Relaxed crystal structures

InSi2P (Pmn21), relaxed in r2SCAN+rVV10:
{"group": "Pmn2_1", "cell": {"a": 3.956, "b": 8.005, "c": 5.681}, "sites": [["In", "2a", 0, 0.1423, 0], ["P", "2a", 0, 0.8629, 0.7807], ["Si", "2a", 0, 0.3924, 0.7106], ["Si", "2a", 0, 0.6175, 0.978]]}

InGe2P (Pmn21), relaxed in r2SCAN+rVV10:
{"group": "Pmn2_1", "cell": {"a": 4.057, "b": 8.164, "c": 5.799}, "sites": [["In", "2a", 0, 0.1328, 0], ["P", "2a", 0, 0.8665, 0.7663], ["Ge", "2a", 0, 0.381, 0.7118], ["Ge", "2a", 0, 0.6186, 0.9703]]}

InGeSiP (Pmn21), relaxed in r2SCAN+rVV10:
{"group": "Pmn2_1", "cell": {"a": 3.999, "b": 8.049, "c": 5.732}, "sites": [["In", "2a", 0, 0.1392, 0], ["P", "2a", 0, 0.864, 0.775], ["Ge", "2a", 0, 0.3893, 0.7064], ["Si", "2a", 0, 0.6203, 0.9704]]}

InGeSiAs (Pmn21), relaxed in r2SCAN+rVV10:
{"group": "Pmn2_1", "cell": {"a": 4.056, "b": 8.227, "c": 5.825}, "sites": [["In", "2a", 0, 0.1454, 0], ["As", "2a", 0, 0.8628, 0.7833], ["Ge", "2a", 0, 0.3931, 0.7155], ["Si", "2a", 0, 0.6138, 0.9855]]}

InGeSiP (Cc), relaxed in r2SCAN+rVV10:
{"group": "Cc", "cell": {"a": 8.115, "b": 8.121, "c": 6.837, "beta": 125.69}, "sites": [["In", "4a", 0.005, 0.1266, 0], ["Si", "4a", 0.4988, 0.1199, 0.0004], ["P", "4a", 0.3971, 0.1048, 0.2501], ["Ge", "4a", 0.8587, 0.144, 0.2504]]}

GaGeSiP (Cc), relaxed in r2SCAN+rVV10:
{"group": "Cc", "cell": {"a": 7.768, "b": 7.762, "c": 6.657, "beta": 125.29}, "sites": [["Ga", "4a", 0.005, 0.1288, 0], ["Si", "4a", 0.4967, 0.12, 0.0004], ["P", "4a", 0.3825, 0.1179, 0.25], ["Ge", "4a", 0.8712, 0.1298, 0.2502]]}

GaGeSiP (Pmn21), relaxed in r2SCAN+rVV10:
{"group": "Pmn2_1", "cell": {"a": 3.877, "b": 7.739, "c": 5.482}, "sites": [["Ga", "2a", 0, 0.127, 0], ["P", "2a", 0, 0.8763, 0.7514], ["Ge", "2a", 0, 0.3741, 0.723], ["Si", "2a", 0, 0.6277, 0.9707]]}

In4Ge4Si4AsP3 (Cm), relaxed in r2SCAN+rVV10:
{"group": "Cm", "cell": {"a": 16.19, "b": 8.025, "c": 5.755, "beta": 90}, "sites": [["In", "2a", 0.069, 0, 0.998], ["In", "2a", 0.5726, 0, 0.009], ["In", "4b", 0.4301, 0.2549, 0.4948], ["As", "2a", 0.433, 0, 0.7761], ["P", "2a", 0.9313, 0, 0.7765], ["P", "4b", 0.5685, 0.2523, 0.2765], ["Ge", "2a", 0.194, 0, 0.7081], ["Ge", "2a", 0.6941, 0, 0.7078], ["Ge", "4b", 0.8039, 0.2482, 0.2081], ["Si", "2a", 0.3067, 0, 0.9775], ["Si", "2a", 0.8093, 0, 0.9689], ["Si", "4b", 0.6893, 0.2501, 0.4734]]}

In4Ge4Si4AsP3 (P21), relaxed in r2SCAN+rVV10:
{"group": "P2_1", "cell": {"a": 9.035, "b": 5.755, "c": 14.507, "beta": 97.55}, "sites": [["In", "2a", 0.7977, 0.008, 0.6511], ["In", "2a", 0.041, 0, 0.9029], ["In", "2a", 0.2887, 0.9956, 0.1502], ["In", "2a", 0.5448, 0.9923, 0.4052], ["As", "2a", 0.5874, 0.7752, 0.7204], ["P", "2a", 0.8356, 0.7763, 0.9724], ["P", "2a", 0.0831, 0.7769, 0.221], ["P", "2a", 0.3348, 0.7761, 0.4724], ["Ge", "2a", 0.9798, 0.7072, 0.5895], ["Ge", "2a", 0.2287, 0.7079, 0.8412], ["Ge", "2a", 0.4797, 0.7082, 0.0895], ["Ge", "2a", 0.7323, 0.7077, 0.3396], ["Si", "2a", 0.3983, 0.9761, 0.7842], ["Si", "2a", 0.6523, 0.9711, 0.0322], ["Si", "2a", 0.9029, 0.9744, 0.2821], ["Si", "2a", 0.1528, 0.9707, 0.5329]]}

In5Ge5Si5AsP4 (Pmn21), relaxed in r2SCAN+rVV10:
{"group": "Pmn2_1", "cell": {"a": 20.05, "b": 8.085, "c": 5.752}, "sites": [["In", "2a", 0, 0.1466, 0.008], ["In", "4b", 0.1999, 0.1395, 0.0007], ["In", "4b", 0.3977, 0.138, 0.995], ["As", "2a", 0, 0.8678, 0.7755], ["P", "4b", 0.2006, 0.8641, 0.7767], ["P", "4b", 0.3994, 0.8612, 0.7771], ["Ge", "2a", 0, 0.39, 0.7074], ["Ge", "4b", 0.2006, 0.3892, 0.7085], ["Ge", "4b", 0.3994, 0.3907, 0.7082], ["Si", "2a", 0, 0.6154, 0.9769], ["Si", "4b", 0.2001, 0.6202, 0.9703], ["Si", "4b", 0.3993, 0.6196, 0.9744]]}

InGeSiP (Pmc21), relaxed in r2SCAN+rVV10:
{"group": "Pmc2_1", "cell": {"a": 4.007, "b": 8.07, "c": 11.435}, "sites": [["In", "2a", 0, 0.7416, 0], ["P", "2b", 0.5, 0.7417, 0.1338], ["Si", "2a", 0, 0.2593, -0.0038], ["Ge", "2b", 0.5, 0.2665, 0.1176], ["In", "2b", 0.5, 0.0036, 0.2567], ["P", "2a", 0, 0.9816, 0.3936], ["Si", "2b", 0.5, 0.5095, 0.2416], ["Ge", "2a", 0, 0.5122, 0.3597]]}

InGeSiP (R3m), relaxed in r2SCAN+rVV10:
{"group": "R3m", "cell": {"a": 4.013, "c": 19.923}, "sites": [["Ge", "3a", 0, 0, 0], ["In", "3a", 0, 0, 0.1319], ["P", "3a", 0, 0, 0.5154], ["Si", "3a", 0, 0, 0.6286]]}

InGeSiP (Pmm2), relaxed in r2SCAN+rVV10:
{"group": "Pmm2", "cell": {"a": 4.009, "b": 12.148, "c": 5.708}, "sites": [["In", "1a", 0, 0, 0], ["P", "1c", 0.5, 0, 0.2644], ["In", "2h", 0.5, 0.1808, 0.4803], ["P", "2g", 0, 0.1795, 0.7543], ["Si", "2g", 0, 0.3424, 0.9524], ["Ge", "2h", 0.5, 0.3439, 0.189], ["Si", "1d", 0.5, 0.5, 0.4411], ["Ge", "1b", 0, 0.5, 0.6842]]}

InGeSiP (Pmn21), relaxed in r2SCAN+rVV10:
{"group": "Pmn2_1", "cell": {"a": 3.991, "b": 6.999, "c": 6.601}, "sites": [["In", "2a", 0, 0.0899, 0], ["P", "2a", 0, 0.1062, 0.3862], ["Si", "2a", 0, 0.4165, 0.4767], ["Ge", "2a", 0, 0.4343, 0.843]]}
